Relaxed structures: P213 PtAl(110) on F-43m AlSb(110)

3 cells of PtAl(110) on 4 of AlSb(110), with [1-11] along [1-10]; the film is strained by +3.4% and +3.4% in the plane and −2.6% along its normal. The learned potential PET-MAD placed the film on the substrate, for up to three pairs of terminations. DFT then relaxed up to 6 Å on each side of the interface, with the rest of the substrate held and the rest of the film rigid, and the same atoms of each slab alone.

The interface (92 Al, 48 Pt and 44 Sb atoms), relaxed in r2SCAN+rVV10:
184
Lattice="8.7189 0 0 0 12.3304 0 0 0 50.4" pbc="T T F"
Sb 2.175 1.735 7.204
Sb 6.535 1.735 7.204
Sb 2.175 7.9 7.204
Sb 6.535 7.9 7.204
Al 4.353 0.486 8.014
Al 8.712 0.486 8.014
Al 4.353 6.652 8.014
Al 8.712 6.652 8.014
Al 2.182 3.056 9.531
Al 6.542 3.056 9.531
Al 2.182 9.221 9.531
Al 6.542 9.221 9.531
Sb 0.002 4.606 9.67
Sb 4.361 4.606 9.67
Sb 0.002 10.772 9.67
Sb 4.361 10.772 9.67
Al 4.359 0.02 11.829
Al 8.718 0.02 11.829
Sb 2.181 1.57 11.784
Sb 6.541 1.57 11.784
Al 4.359 6.186 11.829
Al 8.718 6.186 11.829
Sb 2.181 7.736 11.784
Sb 6.541 7.736 11.784
Al 2.18 3.083 13.987
Al 6.539 3.083 13.987
Sb 0 4.624 13.987
Sb 4.359 4.624 13.987
Al 2.18 9.248 13.987
Al 6.539 9.248 13.987
Sb 0 10.789 13.987
Sb 4.359 10.789 13.987
Al 0 0 16.166
Al 4.359 0 16.166
Sb 2.18 1.541 16.166
Sb 6.539 1.541 16.166
Al 0 6.165 16.166
Al 4.359 6.165 16.166
Sb 2.18 7.707 16.166
Sb 6.539 7.707 16.166
Al 2.18 3.083 18.346
Al 6.539 3.083 18.346
Sb 0 4.624 18.346
Sb 4.359 4.624 18.346
Al 2.18 9.248 18.346
Al 6.539 9.248 18.346
Sb 0 10.789 18.346
Sb 4.359 10.789 18.346
Al 0 0 20.526
Al 4.359 0 20.526
Sb 2.18 1.541 20.526
Sb 6.539 1.541 20.526
Al 0 6.165 20.526
Al 4.359 6.165 20.526
Sb 2.18 7.707 20.526
Sb 6.539 7.707 20.526
Al 2.18 3.083 22.706
Al 6.539 3.083 22.706
Sb 0 4.624 22.706
Sb 4.359 4.624 22.706
Al 2.18 9.248 22.706
Al 6.539 9.248 22.706
Sb 0 10.789 22.706
Sb 4.359 10.789 22.706
Al 4.383 0.05 24.82
Sb 2.161 7.625 24.826
Sb 6.542 7.616 24.789
Al 8.664 0.054 24.879
Sb 2.18 1.52 24.873
Sb 6.514 1.621 24.947
Al 4.359 6.124 24.928
Al 8.715 6.084 24.911
Al 6.57 9.244 26.833
Al 2.073 9.29 26.861
Sb 4.344 10.699 26.86
Al 2.304 3.141 26.96
Sb 8.656 10.834 27.03
Sb 0.015 4.513 27.087
Sb 4.421 4.72 27.223
Al 6.502 3.008 27.284
Sb 6.861 7.839 29.076
Al 3.848 11.856 29.122
Sb 2.105 8.04 29.178
Sb 2.746 2.072 29.429
Al 0.336 5.74 29.43
Sb 6.902 1.358 29.474
Al 3.453 5.798 29.53
Al 8.537 11.183 29.742
Pt 7.689 3.845 30.639
Pt 4.62 7.853 30.58
Pt 1.914 12.055 30.639
Pt 4.788 0.678 31.112
Pt 1.86 4.665 31.129
Al 6.508 6.161 31.227
Pt 7.621 9.244 31.165
Al 3.691 10.254 31.226
Al 0.717 2.146 31.253
Al 3.848 3.179 31.84
Al 0.935 7.357 31.766
Al 6.635 11.443 31.884
Al 6.685 2.075 32.249
Al 3.782 6.089 32.231
Al 0.972 10.293 32.205
Pt 8.67 0.387 32.847
Pt 5.759 4.464 32.849
Al 5.598 8.633 32.831
Al 2.689 0.449 32.941
Al 8.532 4.592 32.875
Pt 2.875 8.56 32.859
Pt 7.666 7.033 33.342
Pt 1.825 2.899 33.478
Pt 4.679 11.089 33.467
Pt 4.682 1.781 33.883
Pt 1.789 5.937 33.888
Pt 7.587 10.026 33.889
Al 6.695 0.189 34.527
Pt 7.629 2.772 34.532
Al 3.783 4.299 34.523
Pt 4.738 6.835 34.541
Al 0.886 8.414 34.504
Pt 1.807 10.952 34.556
Al 0.894 1.085 35.149
Al 6.731 5.218 35.136
Al 3.826 9.29 35.148
Al 6.715 8.249 35.542
Al 3.803 0.026 35.586
Al 0.895 4.161 35.566
Pt 2.911 2.487 36.154
Al 5.627 2.48 36.188
Pt 0.005 6.597 36.154
Al 2.72 6.59 36.188
Pt 5.817 10.707 36.154
Al 8.533 10.7 36.188
Pt 7.647 0.831 36.809
Pt 4.741 4.941 36.809
Pt 1.835 9.051 36.809
Pt 7.614 3.895 37.218
Pt 4.708 8.005 37.218
Pt 1.802 12.115 37.218
Al 0.919 2.254 37.838
Al 6.732 6.364 37.838
Al 3.825 10.474 37.838
Pt 4.728 0.676 37.866
Pt 1.822 4.786 37.866
Pt 7.634 8.896 37.866
Al 3.819 3.131 38.446
Al 0.913 7.241 38.446
Al 6.725 11.351 38.446
Al 6.763 2.13 38.916
Al 3.857 6.24 38.916
Al 0.951 10.35 38.916
Pt 0.009 0.447 39.546
Pt 5.822 4.558 39.546
Pt 2.916 8.668 39.546
Al 2.692 0.465 39.561
Al 8.504 4.575 39.561
Al 5.598 8.685 39.561
Pt 1.802 2.896 40.132
Pt 7.614 7.006 40.132
Pt 4.708 11.116 40.132
Pt 4.734 1.817 40.489
Pt 1.828 5.927 40.489
Pt 7.641 10.037 40.489
Al 6.685 0.204 41.051
Al 3.779 4.314 41.051
Al 0.872 8.424 41.051
Pt 7.654 2.849 41.328
Pt 4.747 6.959 41.328
Pt 1.841 11.069 41.328
Al 0.953 1.107 41.996
Al 6.765 5.217 41.996
Al 3.859 9.327 41.996
Al 3.826 0.053 42.307
Al 0.92 4.163 42.307
Al 6.732 8.273 42.307
Pt 2.98 2.493 42.694
Pt 0.074 6.603 42.694
Pt 5.886 10.713 42.694
Al 5.605 2.526 42.83
Al 2.699 6.636 42.83
Al 8.511 10.746 42.83
Pt 7.511 0.711 43.221
Pt 4.605 4.821 43.221
Pt 1.698 8.931 43.221

The strained slab of P213 PtAl(110) alone (48 Al and 48 Pt atoms), relaxed in r2SCAN+rVV10:
96
Lattice="8.7189 0 0 0 12.3304 0 0 0 25.6" pbc="T T F"
Pt 7.746 3.939 6.597
Pt 4.839 8.049 6.597
Pt 1.933 12.159 6.597
Al 0.873 2.261 6.981
Al 6.685 6.372 6.981
Al 3.779 10.482 6.981
Pt 4.7 0.599 7.144
Pt 1.793 4.709 7.144
Pt 7.606 8.819 7.144
Al 3.808 3.094 7.503
Al 0.902 7.205 7.503
Al 6.715 11.315 7.503
Al 6.652 2.065 7.852
Al 3.745 6.175 7.852
Al 0.839 10.286 7.852
Pt 8.591 0.45 8.482
Pt 5.684 4.56 8.482
Pt 2.778 8.671 8.482
Al 2.718 0.454 8.766
Al 8.53 4.564 8.766
Al 5.624 8.674 8.766
Pt 1.859 2.848 9.32
Pt 7.671 6.958 9.32
Pt 4.765 11.068 9.32
Pt 4.719 1.835 9.694
Pt 1.813 5.945 9.694
Pt 7.625 10.055 9.694
Al 6.716 0.183 10.263
Pt 7.621 2.713 10.284
Al 3.809 4.293 10.263
Pt 4.715 6.823 10.284
Al 0.903 8.403 10.263
Pt 1.808 10.933 10.284
Al 0.867 1.023 10.89
Al 6.68 5.133 10.89
Al 3.773 9.243 10.89
Al 3.798 0.021 11.364
Al 0.892 4.131 11.364
Al 6.705 8.241 11.364
Pt 2.91 2.455 11.941
Pt 0.004 6.565 11.941
Pt 5.816 10.676 11.941
Al 5.626 2.448 11.975
Al 2.719 6.558 11.975
Al 8.532 10.669 11.975
Pt 7.646 0.799 12.596
Pt 4.74 4.909 12.596
Pt 1.834 9.019 12.596
Pt 7.613 3.864 13.006
Pt 4.707 7.974 13.006
Pt 1.801 12.084 13.006
Al 0.918 2.222 13.625
Al 6.731 6.332 13.625
Al 3.824 10.443 13.625
Pt 4.727 0.644 13.653
Pt 1.821 4.755 13.653
Pt 7.633 8.865 13.653
Al 3.818 3.099 14.233
Al 0.912 7.209 14.233
Al 6.724 11.319 14.233
Al 6.763 2.098 14.703
Al 3.856 6.208 14.703
Al 0.95 10.318 14.703
Pt 0.009 0.416 15.333
Al 2.691 0.433 15.348
Pt 5.821 4.526 15.333
Al 8.503 4.543 15.348
Pt 2.915 8.636 15.333
Al 5.597 8.653 15.348
Pt 1.801 2.864 15.919
Pt 7.614 6.974 15.919
Pt 4.707 11.085 15.919
Pt 4.733 1.786 16.276
Pt 1.827 5.896 16.276
Pt 7.64 10.006 16.276
Al 6.684 0.172 16.838
Al 3.777 4.282 16.838
Al 0.871 8.393 16.838
Pt 7.653 2.817 17.115
Pt 4.746 6.927 17.115
Pt 1.84 11.037 17.115
Al 0.952 1.076 17.783
Al 6.764 5.186 17.783
Al 3.858 9.296 17.783
Al 3.825 0.021 18.094
Al 0.919 4.132 18.094
Al 6.731 8.242 18.094
Pt 2.979 2.462 18.481
Pt 0.073 6.572 18.481
Pt 5.885 10.682 18.481
Al 5.604 2.494 18.617
Al 2.698 6.605 18.617
Al 8.51 10.715 18.617
Pt 7.51 0.679 19.008
Pt 4.604 4.789 19.008
Pt 1.697 8.899 19.008

The interface (92 Al, 48 Pt and 44 Sb atoms), relaxed in r2SCAN+rVV10:
184
Lattice="8.7189 0 0 0 12.3304 0 0 0 50.4" pbc="T T F"
Sb 2.175 1.735 7.263
Sb 6.535 1.735 7.263
Sb 2.175 7.9 7.263
Sb 6.535 7.9 7.263
Al 4.353 0.486 8.073
Al 8.712 0.486 8.073
Al 4.353 6.652 8.073
Al 8.712 6.652 8.073
Al 2.182 3.056 9.591
Al 6.542 3.056 9.591
Al 2.182 9.221 9.591
Al 6.542 9.221 9.591
Sb 0.002 4.606 9.73
Sb 4.361 4.606 9.73
Sb 0.002 10.772 9.73
Sb 4.361 10.772 9.73
Sb 2.181 1.57 11.844
Sb 6.541 1.57 11.844
Sb 2.181 7.736 11.844
Sb 6.541 7.736 11.844
Al 4.359 0.02 11.889
Al 8.718 0.02 11.889
Al 4.359 6.186 11.889
Al 8.718 6.186 11.889
Al 2.18 3.083 14.046
Al 6.539 3.083 14.046
Sb 0 4.624 14.046
Sb 4.359 4.624 14.046
Al 2.18 9.248 14.046
Al 6.539 9.248 14.046
Sb 0 10.789 14.046
Sb 4.359 10.789 14.046
Al 0 0 16.226
Al 4.359 0 16.226
Sb 2.18 1.541 16.226
Sb 6.539 1.541 16.226
Al 0 6.165 16.226
Al 4.359 6.165 16.226
Sb 2.18 7.707 16.226
Sb 6.539 7.707 16.226
Al 2.18 3.083 18.406
Al 6.539 3.083 18.406
Sb 0 4.624 18.406
Sb 4.359 4.624 18.406
Al 2.18 9.248 18.406
Al 6.539 9.248 18.406
Sb 0 10.789 18.406
Sb 4.359 10.789 18.406
Al 0 0 20.586
Al 4.359 0 20.586
Sb 2.18 1.541 20.586
Sb 6.539 1.541 20.586
Al 0 6.165 20.586
Al 4.359 6.165 20.586
Sb 2.18 7.707 20.586
Sb 6.539 7.707 20.586
Al 2.18 3.083 22.765
Al 6.539 3.083 22.765
Sb 0 4.624 22.765
Sb 4.359 4.624 22.765
Al 2.18 9.248 22.765
Al 6.539 9.248 22.765
Sb 0 10.789 22.765
Sb 4.359 10.789 22.765
Al 4.328 0.017 24.943
Sb 2.154 1.507 24.872
Sb 6.554 1.502 24.943
Al 4.308 6.227 24.858
Sb 6.578 7.621 24.868
Al 0.068 6.106 25.012
Sb 2.139 7.768 24.974
Al 0.008 12.259 25.028
Al 6.593 9.349 26.843
Al 6.64 3.269 26.927
Al 2.224 3.05 27.011
Sb 4.376 4.654 26.966
Sb 4.333 10.765 27.1
Sb 0.126 4.67 27.313
Al 2.173 9.175 27.271
Sb 8.681 10.887 27.389
Sb 1.906 0.878 28.689
Al 4.078 6.619 28.72
Sb 6.256 8.077 29.145
Sb 1.454 7.415 29.308
Sb 6.451 2.234 29.387
Al 4.202 11.404 29.695
Al 7.405 12.181 29.926
Al 1.036 4.316 30.072
Pt 0.27 1.952 30.622
Pt 6.148 10.15 30.732
Al 3.082 1.892 30.837
Pt 3.071 5.732 30.75
Al 5.802 5.827 30.867
Al 0.178 9.99 30.864
Pt 2.182 11.654 31.176
Pt 5.047 3.415 31.31
Pt 7.87 7.593 31.25
Pt 5.091 0.444 31.681
Pt 7.852 4.56 31.691
Pt 2.065 8.627 31.699
Al 7.057 2.09 32.334
Al 1.087 6.196 32.324
Al 4.026 10.221 32.264
Pt 2.111 3.626 32.409
Pt 5.004 7.731 32.382
Pt 7.985 11.863 32.363
Al 1.22 1.165 32.935
Al 4.101 5.26 33.013
Al 7.006 9.365 33.01
Al 4.14 2.207 33.41
Al 6.997 6.338 33.379
Al 1.273 10.454 33.376
Al 0.098 3.833 34.016
Pt 6.112 3.9 34.005
Pt 0.266 7.997 33.982
Al 3.005 7.966 33.988
Pt 3.217 12.095 33.971
Al 5.942 12.065 34.006
Pt 7.952 1.402 34.63
Pt 2.099 5.534 34.615
Pt 5.017 9.656 34.605
Pt 7.951 10.694 35.039
Pt 2.113 2.465 35.05
Pt 5.011 6.596 35.065
Al 1.231 0.005 35.65
Pt 5.063 1.558 35.685
Al 4.104 4.106 35.669
Pt 7.951 5.669 35.669
Al 7.014 8.224 35.666
Pt 2.149 9.783 35.683
Al 7.037 3.229 36.273
Al 1.224 7.339 36.273
Al 4.13 11.45 36.273
Al 7.033 0.145 36.714
Al 1.22 4.255 36.714
Al 4.127 8.365 36.714
Pt 0.325 1.815 37.313
Al 3.041 1.822 37.347
Pt 3.231 5.925 37.313
Al 5.947 5.932 37.347
Al 0.134 10.042 37.347
Pt 6.137 10.035 37.313
Pt 5.061 3.471 37.968
Pt 7.968 7.582 37.968
Pt 2.155 11.692 37.968
Pt 5.045 0.404 38.357
Pt 7.951 4.514 38.357
Pt 2.139 8.625 38.357
Al 7.043 2.037 38.983
Pt 2.183 3.618 39.024
Al 1.23 6.147 38.983
Pt 5.089 7.728 39.024
Al 4.136 10.257 38.983
Pt 7.996 11.838 39.024
Al 1.257 1.209 39.627
Al 4.163 5.319 39.627
Al 7.069 9.429 39.627
Al 4.132 2.169 40.05
Al 7.038 6.279 40.05
Al 1.226 10.389 40.05
Al 0.161 3.812 40.616
Pt 6.133 3.893 40.595
Al 3.067 7.922 40.616
Pt 0.32 8.003 40.595
Al 5.973 12.032 40.616
Pt 3.226 12.113 40.595
Pt 8.028 1.413 41.352
Pt 2.215 5.523 41.352
Pt 5.122 9.633 41.352
Pt 2.115 2.358 41.849
Pt 5.021 6.468 41.849
Pt 7.927 10.578 41.849
Al 4.116 4.021 42.235
Al 7.022 8.131 42.235
Al 1.21 12.241 42.235
Pt 5.064 1.524 42.409
Pt 7.97 5.634 42.409
Pt 2.157 9.744 42.409
Al 7.003 3.243 42.814
Al 1.191 7.353 42.814
Al 4.097 11.463 42.814
Al 6.87 0.02 43.154
Al 1.058 4.13 43.154
Al 3.964 8.24 43.154

The strained slab of P213 PtAl(110) alone (48 Al and 48 Pt atoms), relaxed in r2SCAN+rVV10:
96
Lattice="8.7189 0 0 0 12.3304 0 0 0 25.6" pbc="T T F"
Al 2.994 1.751 6.647
Al 5.9 5.861 6.647
Al 0.087 9.971 6.647
Pt 0.465 1.934 6.771
Pt 3.371 6.044 6.772
Pt 6.278 10.154 6.771
Pt 4.902 3.439 7.162
Pt 7.809 7.549 7.162
Pt 1.996 11.659 7.162
Pt 4.956 0.375 7.498
Pt 7.862 4.485 7.498
Pt 2.05 8.596 7.498
Al 6.922 2.052 7.92
Al 1.109 6.162 7.92
Al 4.016 10.272 7.92
Pt 2.087 3.697 8.15
Pt 4.994 7.807 8.15
Pt 7.9 11.917 8.15
Al 1.179 1.09 8.856
Al 4.085 5.2 8.856
Al 6.992 9.31 8.856
Al 4.123 2.174 9.2
Al 7.029 6.284 9.2
Al 1.217 10.394 9.2
Al 0.093 3.849 9.771
Pt 6.093 3.85 9.826
Pt 0.28 7.96 9.826
Al 2.999 7.96 9.771
Pt 3.187 12.07 9.826
Al 5.906 12.07 9.771
Pt 7.893 1.43 10.4
Pt 2.08 5.54 10.4
Pt 4.987 9.65 10.4
Pt 2.109 2.475 10.838
Pt 5.015 6.585 10.838
Pt 7.922 10.695 10.838
Pt 5.047 1.547 11.494
Al 4.093 4.103 11.473
Pt 7.953 5.657 11.494
Al 6.999 8.213 11.473
Pt 2.141 9.768 11.494
Al 1.187 12.323 11.473
Al 7.03 3.219 12.073
Al 1.218 7.33 12.073
Al 4.124 11.44 12.073
Al 7.027 0.135 12.514
Al 1.214 4.245 12.514
Al 4.121 8.355 12.514
Pt 0.319 1.805 13.112
Al 3.034 1.812 13.147
Pt 3.225 5.915 13.112
Al 5.941 5.922 13.147
Al 0.128 10.032 13.147
Pt 6.131 10.025 13.112
Pt 5.055 3.461 13.768
Pt 7.961 7.572 13.768
Pt 2.149 11.682 13.768
Pt 5.039 0.394 14.157
Pt 7.945 4.504 14.157
Pt 2.132 8.615 14.157
Al 7.037 2.027 14.783
Pt 2.177 3.608 14.823
Al 1.224 6.137 14.783
Pt 5.083 7.718 14.823
Al 4.13 10.247 14.783
Pt 7.99 11.828 14.823
Al 1.251 1.199 15.426
Al 4.157 5.309 15.426
Al 7.063 9.419 15.426
Al 4.126 2.159 15.85
Al 7.032 6.269 15.85
Al 1.219 10.379 15.85
Al 0.154 3.802 16.416
Pt 6.127 3.883 16.395
Al 3.061 7.912 16.416
Pt 0.314 7.993 16.395
Al 5.967 12.022 16.416
Pt 3.22 12.103 16.395
Pt 8.022 1.403 17.152
Pt 2.209 5.513 17.152
Pt 5.116 9.623 17.152
Pt 2.109 2.348 17.649
Pt 5.015 6.458 17.649
Pt 7.921 10.568 17.649
Al 4.11 4.011 18.035
Al 7.016 8.121 18.035
Al 1.203 12.231 18.035
Pt 5.057 1.514 18.208
Pt 7.964 5.624 18.208
Pt 2.151 9.734 18.208
Al 6.997 3.233 18.614
Al 1.185 7.343 18.614
Al 4.091 11.453 18.614
Al 6.864 0.01 18.954
Al 1.052 4.12 18.954
Al 3.958 8.23 18.954

The interface (92 Al, 48 Pt and 44 Sb atoms), relaxed in r2SCAN+rVV10:
184
Lattice="8.7189 0 0 0 12.3304 0 0 0 50.4" pbc="T T F"
Sb 2.175 1.735 7.227
Sb 6.535 1.735 7.227
Sb 2.175 7.9 7.227
Sb 6.535 7.9 7.227
Al 4.353 0.486 8.037
Al 8.712 0.486 8.037
Al 4.353 6.652 8.037
Al 8.712 6.652 8.037
Al 2.182 3.056 9.555
Al 6.542 3.056 9.555
Al 2.182 9.221 9.555
Al 6.542 9.221 9.555
Sb 0.002 4.606 9.694
Sb 4.361 4.606 9.694
Sb 0.002 10.772 9.694
Sb 4.361 10.772 9.694
Sb 2.181 1.57 11.808
Sb 6.541 1.57 11.808
Sb 2.181 7.736 11.808
Sb 6.541 7.736 11.808
Al 4.359 0.02 11.853
Al 8.718 0.02 11.853
Al 4.359 6.186 11.853
Al 8.718 6.186 11.853
Al 2.18 3.083 14.01
Al 6.539 3.083 14.01
Sb 0 4.624 14.01
Sb 4.359 4.624 14.01
Al 2.18 9.248 14.01
Al 6.539 9.248 14.01
Sb 0 10.789 14.01
Sb 4.359 10.789 14.01
Al 0 0 16.19
Al 4.359 0 16.19
Sb 2.18 1.541 16.19
Sb 6.539 1.541 16.19
Al 0 6.165 16.19
Al 4.359 6.165 16.19
Sb 2.18 7.707 16.19
Sb 6.539 7.707 16.19
Al 2.18 3.083 18.37
Al 6.539 3.083 18.37
Sb 0 4.624 18.37
Sb 4.359 4.624 18.37
Al 2.18 9.248 18.37
Al 6.539 9.248 18.37
Sb 0 10.789 18.37
Sb 4.359 10.789 18.37
Al 0 0 20.549
Al 4.359 0 20.549
Sb 2.18 1.541 20.549
Sb 6.539 1.541 20.549
Al 0 6.165 20.549
Al 4.359 6.165 20.549
Sb 2.18 7.707 20.549
Sb 6.539 7.707 20.549
Al 2.18 3.083 22.729
Al 6.539 3.083 22.729
Sb 0 4.624 22.729
Sb 4.359 4.624 22.729
Al 2.18 9.248 22.729
Al 6.539 9.248 22.729
Sb 0 10.789 22.729
Sb 4.359 10.789 22.729
Sb 6.532 1.454 24.812
Sb 6.54 7.674 24.823
Sb 2.226 1.567 24.941
Al 0.024 6.184 24.858
Sb 2.192 7.704 24.909
Al 4.328 12.306 24.914
Al 4.35 6.133 24.981
Al 0.066 12.325 24.952
Al 6.439 3.168 26.803
Sb 0.061 4.419 26.832
Al 6.552 9.47 26.757
Al 2.358 3.114 27.131
Sb 4.27 10.762 27.111
Al 2.165 9.142 27.152
Sb 0.07 10.85 27.195
Sb 4.403 4.797 27.342
Sb 6.568 7.752 28.686
Sb 6.403 1.397 28.789
Al 8.35 5.758 28.989
Sb 1.983 7.428 29.275
Al 0.023 0.003 29.517
Sb 1.966 2.006 29.607
Al 5.055 11.493 29.575
Al 5.084 6.021 29.982
Al 5.555 3.377 30.598
Al 2.391 11.569 30.642
Al 8.194 7.834 30.73
Pt 4.166 1.088 31.005
Pt 7.283 5.149 31.142
Pt 1.5 9.292 31.183
Al 1.182 5.005 31.319
Al 4.096 9.173 31.309
Al 6.976 0.927 31.417
Pt 3.284 6.651 31.568
Pt 0.399 2.588 31.806
Pt 6.011 10.868 31.762
Pt 3.31 3.695 32.018
Pt 0.242 11.879 32.024
Pt 6.106 7.846 32.176
Al 2.288 1.252 32.798
Al 5.212 5.345 32.759
Al 8.067 9.537 32.794
Pt 6.165 2.769 32.903
Pt 0.314 6.88 32.9
Pt 3.136 10.988 32.956
Al 5.141 0.329 33.443
Al 8.115 4.411 33.473
Al 2.263 8.497 33.476
Al 2.34 5.476 33.817
Al 8.167 1.375 33.879
Al 5.195 9.592 33.887
Pt 4.254 7.132 34.422
Pt 7.188 11.311 34.429
Al 4.088 3.022 34.468
Pt 1.428 3.102 34.467
Al 6.985 7.129 34.508
Al 1.146 11.231 34.526
Pt 3.192 0.583 35.088
Pt 6.09 4.687 35.096
Pt 0.28 8.79 35.111
Pt 6.082 1.632 35.524
Pt 0.264 5.736 35.536
Pt 3.158 9.829 35.558
Al 8.101 3.257 36.131
Al 2.288 7.367 36.131
Al 5.194 11.477 36.131
Pt 0.284 0.725 36.159
Pt 3.191 4.835 36.159
Pt 6.097 8.945 36.159
Al 2.273 2.383 36.761
Al 5.179 6.493 36.761
Al 8.085 10.603 36.761
Al 5.176 3.409 37.202
Al 8.082 7.519 37.202
Al 2.269 11.629 37.202
Pt 4.28 0.969 37.8
Al 6.996 0.976 37.835
Al 1.183 5.086 37.835
Pt 7.186 5.079 37.8
Pt 1.374 9.189 37.8
Al 4.089 9.196 37.835
Pt 0.283 2.628 38.418
Pt 3.189 6.738 38.418
Pt 6.096 10.848 38.418
Pt 3.206 3.656 38.875
Pt 6.113 7.766 38.875
Pt 0.3 11.876 38.875
Al 2.293 1.193 39.508
Pt 6.116 2.809 39.489
Al 5.2 5.303 39.508
Pt 0.303 6.919 39.489
Al 8.106 9.413 39.508
Pt 3.21 11.029 39.489
Al 5.147 0.369 40.104
Al 8.054 4.479 40.104
Al 2.241 8.589 40.104
Al 8.09 1.338 40.48
Al 2.277 5.448 40.48
Al 5.183 9.558 40.48
Pt 1.374 3.044 41.007
Pt 4.28 7.154 41.007
Pt 7.186 11.264 41.007
Al 4.217 2.993 41.323
Al 7.123 7.103 41.323
Al 1.311 11.213 41.323
Pt 3.228 0.571 41.927
Pt 6.135 4.682 41.927
Pt 0.322 8.792 41.927
Pt 6.127 1.466 42.141
Pt 0.314 5.576 42.141
Pt 3.221 9.686 42.141
Pt 0.301 0.79 42.737
Al 8.037 3.203 42.671
Pt 3.208 4.9 42.737
Al 2.224 7.314 42.671
Pt 6.114 9.01 42.737
Al 5.13 11.424 42.671
Al 2.247 2.475 43.232
Al 5.153 6.585 43.232
Al 8.06 10.695 43.232

The strained slab of P213 PtAl(110) alone (48 Al and 48 Pt atoms), relaxed in r2SCAN+rVV10:
96
Lattice="8.7189 0 0 0 12.3304 0 0 0 25.6" pbc="T T F"
Al 5.351 3.406 6.54
Al 8.257 7.516 6.54
Al 2.445 11.626 6.54
Al 6.986 0.85 7.125
Pt 4.349 1.01 7.064
Al 1.174 4.96 7.125
Pt 7.256 5.12 7.063
Al 4.08 9.07 7.125
Pt 1.443 9.23 7.063
Pt 0.17 2.616 7.651
Pt 3.076 6.726 7.651
Pt 5.982 10.836 7.651
Pt 3.213 3.659 7.899
Pt 6.12 7.769 7.899
Pt 0.307 11.879 7.899
Al 2.228 1.303 8.5
Al 5.134 5.413 8.5
Al 8.04 9.524 8.5
Pt 6.143 2.765 8.787
Pt 0.33 6.875 8.787
Pt 3.237 10.985 8.787
Al 5.211 0.311 9.3
Al 8.118 4.421 9.3
Al 2.305 8.532 9.3
Al 8.169 1.322 9.681
Al 2.356 5.432 9.681
Al 5.263 9.542 9.681
Al 4.094 3.015 10.303
Pt 1.424 3.053 10.299
Al 7 7.125 10.303
Pt 4.33 7.163 10.299
Al 1.187 11.235 10.303
Pt 7.236 11.273 10.299
Pt 3.199 0.584 10.895
Pt 6.105 4.694 10.895
Pt 0.293 8.805 10.895
Pt 6.109 1.622 11.376
Pt 0.296 5.732 11.376
Pt 3.202 9.842 11.376
Al 8.138 3.259 11.95
Al 2.326 7.369 11.95
Al 5.232 11.479 11.95
Pt 0.322 0.727 11.977
Pt 3.229 4.837 11.977
Pt 6.135 8.947 11.977
Al 2.311 2.385 12.579
Al 5.217 6.495 12.579
Al 8.123 10.605 12.579
Al 5.213 3.411 13.02
Al 8.12 7.521 13.02
Al 2.307 11.631 13.02
Pt 4.318 0.971 13.619
Pt 7.224 5.081 13.619
Pt 1.411 9.191 13.619
Al 7.033 0.978 13.653
Al 1.221 5.088 13.653
Al 4.127 9.198 13.653
Pt 0.321 2.63 14.237
Pt 3.227 6.74 14.237
Pt 6.134 10.85 14.237
Pt 3.244 3.658 14.693
Pt 6.151 7.768 14.693
Pt 0.338 11.878 14.693
Al 2.331 1.195 15.326
Pt 6.154 2.811 15.308
Al 5.237 5.305 15.326
Pt 0.341 6.921 15.308
Al 8.144 9.415 15.326
Pt 3.247 11.031 15.308
Al 5.185 0.371 15.923
Al 8.091 4.481 15.923
Al 2.279 8.591 15.923
Al 8.127 1.34 16.299
Al 2.315 5.45 16.299
Al 5.221 9.56 16.299
Pt 1.412 3.046 16.826
Pt 4.318 7.156 16.826
Pt 7.224 11.266 16.826
Al 4.255 2.995 17.142
Al 7.161 7.105 17.142
Al 1.349 11.215 17.142
Pt 3.266 0.574 17.745
Pt 6.173 4.684 17.745
Pt 0.36 8.794 17.745
Pt 6.165 1.468 17.959
Pt 0.352 5.578 17.959
Pt 3.258 9.688 17.959
Al 8.075 3.205 18.489
Al 2.262 7.316 18.489
Al 5.168 11.426 18.489
Pt 0.339 0.792 18.556
Pt 3.246 4.902 18.556
Pt 6.152 9.012 18.556
Al 2.285 2.477 19.05
Al 5.191 6.587 19.05
Al 8.097 10.697 19.05
